Relaxed surfaces of Zr2ScB5Tl (P-3m1)

Miller indices refer to the conventional cell with roughly a = 3.2 Å, c = 25.6 Å. A slab's termination, or an adsorbate's site, needn't be the most stable one. Unless it was free, the lattice is the bulk crystal's, which may come from another functional.

A (01-12) slab (60 B, 12 Sc, 12 Tl and 24 Zr atoms), relaxed in r2SCAN with the first 36 atoms held:
108
Lattice="3.1954 0 0 0 25.9637 0 0 0 34.3867" pbc="T T F"
B 0 1.574 14.561
Sc 0 18.612 14.62
B 0 8.89 14.853
Zr 1.598 3.495 15.086
B 1.598 20.406 15.173
B 0 24.086 15.314
B 0 5.417 15.611
Zr 1.598 0.044 15.839
B 1.598 9.097 15.752
B 0 20.613 16.072
Sc 0 10.891 16.305
B 0 1.965 16.364
B 1.598 5.617 16.511
Zr 1.598 22.553 16.593
Tl 1.598 13.62 16.654
Zr 0 7.54 17.036
Tl 0 16.472 16.975
B 0 24.476 17.118
B 1.598 2.164 17.265
Sc 1.598 19.202 17.324
B 1.598 9.48 17.557
Zr 0 4.085 17.79
B 0 20.996 17.877
B 1.598 24.676 18.018
B 1.598 6.007 18.315
Zr 0 0.634 18.543
B 0 9.687 18.456
B 1.598 21.203 18.776
Sc 1.598 11.481 19.009
B 1.598 2.555 19.068
B 0 6.207 19.215
Zr 0 23.143 19.297
Tl 0 14.21 19.357
Zr 1.598 8.13 19.74
Tl 1.598 17.062 19.679
B 1.598 25.065 19.821
B 1.598 3.755 7.89
B 0 3.851 8.374
Zr 1.598 5.853 9
B 0 7.583 9.643
Zr 1.598 2.32 9.746
B 0 4.25 10.226
B 1.598 7.878 10.381
Tl 1.598 12.517 10.537
Zr 1.598 24.815 10.551
Tl 0 15.401 10.814
Sc 0 9.702 10.851
B 0 0.741 11.001
B 1.598 4.442 11.121
Zr 1.598 21.445 11.283
Zr 0 6.348 11.712
Sc 1.598 18.144 11.813
B 0 23.317 11.765
B 1.598 0.955 11.869
B 1.598 8.324 12.167
Zr 0 2.894 12.395
B 0 19.867 12.498
B 1.598 23.505 12.64
B 1.598 4.817 12.936
B 0 8.522 13.058
Zr 0 25.414 13.161
B 1.598 20.056 13.359
Sc 1.598 10.336 13.584
Tl 0 13.041 13.589
B 1.598 1.375 13.681
B 0 5.021 13.83
Tl 1.598 15.847 13.891
Zr 0 21.979 13.902
Zr 1.598 6.957 14.351
B 1.598 23.891 14.447
B 0 2.752 19.965
Sc 0 19.733 19.979
B 0 10.059 20.274
Zr 1.598 4.689 20.476
B 1.598 21.534 20.544
B 0 25.233 20.729
B 0 6.626 21.008
B 1.598 10.291 21.15
Zr 1.598 1.213 21.246
B 0 21.707 21.437
Sc 0 12.135 21.703
B 0 3.169 21.765
B 1.598 6.819 21.874
Zr 1.598 23.637 21.998
Zr 0 8.753 22.404
B 0 25.592 22.53
Tl 1.598 14.765 22.634
Sc 1.598 20.212 22.633
B 1.598 3.364 22.653
Tl 0 17.537 22.747
B 1.598 10.659 22.913
Zr 0 5.302 23.115
B 0 22.005 23.221
B 1.598 25.774 23.42
B 0 10.916 23.678
Zr 0 1.799 23.922
B 1.598 22.138 24.117
B 1.598 3.802 24.497
Sc 1.598 12.232 24.708
Zr 0 24.127 24.673
B 0 3.888 24.99
B 1.598 0.181 25.257
Sc 0 20.522 25.275
B 0 0.285 25.743
Tl 0 14.914 25.699
Tl 1.598 17.773 25.822
B 1.598 22.443 25.955
B 0 22.518 26.414

A (10-10) slab (60 B, 12 Sc, 12 Tl and 24 Zr atoms), relaxed in r2SCAN with the first 42 atoms held:
108
Lattice="3.1954 0 0 0 25.3669 0 0 0 35.2933" pbc="T T F"
Zr 1.598 1.766 14.879
Zr 1.598 5.302 14.879
Sc 1.598 8.732 14.879
Sc 1.598 16.635 14.879
Zr 1.598 20.065 14.879
Zr 1.598 23.601 14.879
B 0 -0.001 15.802
B 0 3.532 15.802
B 0 7.086 15.802
Tl 0 11.325 15.802
B 0 18.27 15.802
B 0 21.831 15.802
B 1.598 0.001 16.724
B 1.598 3.536 16.724
B 1.598 7.097 16.724
Tl 1.598 14.042 16.724
B 1.598 18.28 16.724
B 1.598 21.835 16.724
Zr 0 1.766 17.647
Zr 0 5.302 17.647
Sc 0 8.732 17.647
Sc 0 16.635 17.647
Zr 0 20.065 17.647
Zr 0 23.601 17.647
B 1.598 -0.001 18.569
B 1.598 3.532 18.569
B 1.598 7.086 18.569
Tl 1.598 11.325 18.569
B 1.598 18.27 18.569
B 1.598 21.831 18.569
B 0 0.001 19.492
B 0 3.536 19.492
B 0 7.097 19.492
Tl 0 14.042 19.492
B 0 18.28 19.492
B 0 21.835 19.492
Zr 1.598 1.766 20.414
Zr 1.598 5.302 20.414
Sc 1.598 8.732 20.414
Sc 1.598 16.635 20.414
Zr 1.598 20.065 20.414
Zr 1.598 23.601 20.414
B 1.598 3.467 7.909
B 1.598 7.262 7.989
B 0 3.446 8.393
B 0 7.248 8.458
Zr 1.598 1.636 9.446
Zr 1.598 5.337 9.371
Sc 1.598 8.987 9.497
Tl 0 11.759 9.636
B 0 3.489 10.28
B 0 7.196 10.322
B 0 0.08 10.426
Tl 1.598 14.469 10.452
B 1.598 3.506 11.195
B 1.598 7.153 11.229
B 1.598 25.326 11.209
Sc 0 16.79 12.025
Zr 0 5.322 12.108
Zr 0 23.617 12.134
Zr 0 1.775 12.175
Sc 0 8.795 12.161
Zr 0 20.095 12.223
Tl 1.598 11.431 12.7
B 1.598 3.55 13.043
B 1.598 7.106 13.05
B 1.598 18.298 13.07
B 1.598 21.823 13.072
B 1.598 25.354 13.057
Tl 0 14.103 13.537
B 0 3.544 13.966
B 0 7.101 13.969
B 0 18.311 13.953
B 0 21.834 13.961
B 0 25.343 13.96
B 0 0.024 21.334
B 0 3.533 21.333
B 0 7.056 21.341
B 0 18.266 21.325
B 0 21.823 21.327
Tl 0 11.264 21.756
B 1.598 0.013 22.236
B 1.598 3.544 22.222
B 1.598 7.069 22.224
B 1.598 18.261 22.243
B 1.598 21.817 22.251
Tl 1.598 13.936 22.593
Zr 0 5.272 23.07
Sc 0 16.572 23.132
Zr 0 23.592 23.119
Zr 0 1.75 23.159
Zr 0 20.045 23.185
Sc 0 8.577 23.268
B 1.598 0.041 24.085
B 1.598 18.214 24.065
B 1.598 21.861 24.098
Tl 1.598 10.897 24.841
B 0 25.287 24.867
B 0 18.171 24.972
B 0 21.878 25.013
Tl 0 13.608 25.657
Sc 1.598 16.38 25.797
Zr 1.598 23.731 25.847
Zr 1.598 20.03 25.922
B 0 18.118 26.835
B 0 21.921 26.901
B 1.598 18.105 27.304
B 1.598 21.9 27.384

A (10-13) slab (40 B, 8 Sc, 8 Tl and 16 Zr atoms), relaxed in r2SCAN with the first 44 atoms held:
72
Lattice="3.1954 0 0 1.5977 26.6908 0 0 0 30.2434" pbc="T T F"
Zr 3.195 22.43 11.76
B 1.598 20.462 12.086
Sc 3.195 6.577 12.395
B 3.195 1.065 12.532
B 1.598 4.727 12.76
Zr 3.195 25.787 12.859
B 3.195 20.178 12.964
Tl 1.598 11.911 13.17
B 1.598 23.82 13.185
Zr 1.598 18.209 13.29
B 3.195 4.45 13.64
B 3.195 16.216 13.608
Zr 1.598 2.457 13.958
Tl 1.598 8.755 14.078
B 3.195 23.536 14.063
B 3.195 0.488 14.284
Zr 1.598 21.569 14.39
B 1.598 15.939 14.488
B 3.195 19.601 14.716
Sc 3.195 14.089 14.853
Sc 1.598 5.716 15.025
B 1.598 0.204 15.162
B 3.195 3.866 15.39
Zr 1.598 24.927 15.489
B 1.598 19.317 15.594
Tl 3.195 11.051 15.8
B 3.195 22.96 15.815
Zr 3.195 17.348 15.92
B 1.598 15.355 16.238
B 1.598 3.589 16.27
Zr 3.195 1.596 16.588
Tl 3.195 7.894 16.708
B 1.598 22.675 16.693
B 3.195 26.318 16.914
Zr 3.195 20.709 17.02
B 3.195 15.078 17.118
B 1.598 18.74 17.346
Sc 1.598 13.228 17.483
Sc 3.195 4.856 17.655
B 1.598 26.034 17.792
Zr 3.195 24.066 18.119
B 3.195 18.457 18.224
Tl 1.598 10.19 18.43
B 1.598 22.099 18.445
B 1.598 6.265 7.915
B 3.195 6.11 8.354
Zr 1.598 4.034 8.732
B 3.195 2.251 9.183
Sc 1.598 7.476 9.848
B 1.598 1.878 9.88
B 3.195 5.553 10.152
Zr 1.598 26.608 10.241
B 3.195 24.795 10.673
B 1.598 5.26 11.014
Tl 3.195 9.9 11.155
Zr 3.195 3.31 11.381
B 1.598 24.395 11.379
B 1.598 1.324 11.651
Zr 1.598 16.496 18.494
B 3.195 14.547 18.872
B 3.195 21.695 19.189
Zr 1.598 19.881 19.633
B 1.598 14.252 19.73
Tl 1.598 7.046 19.831
B 3.195 17.888 20.001
Sc 3.195 12.358 20.069
B 1.598 17.487 20.708
Zr 3.195 15.705 21.155
B 1.598 13.702 21.44
Tl 3.195 9.35 21.711
B 3.195 13.358 22.168
Sc 1.598 11.88 22.933
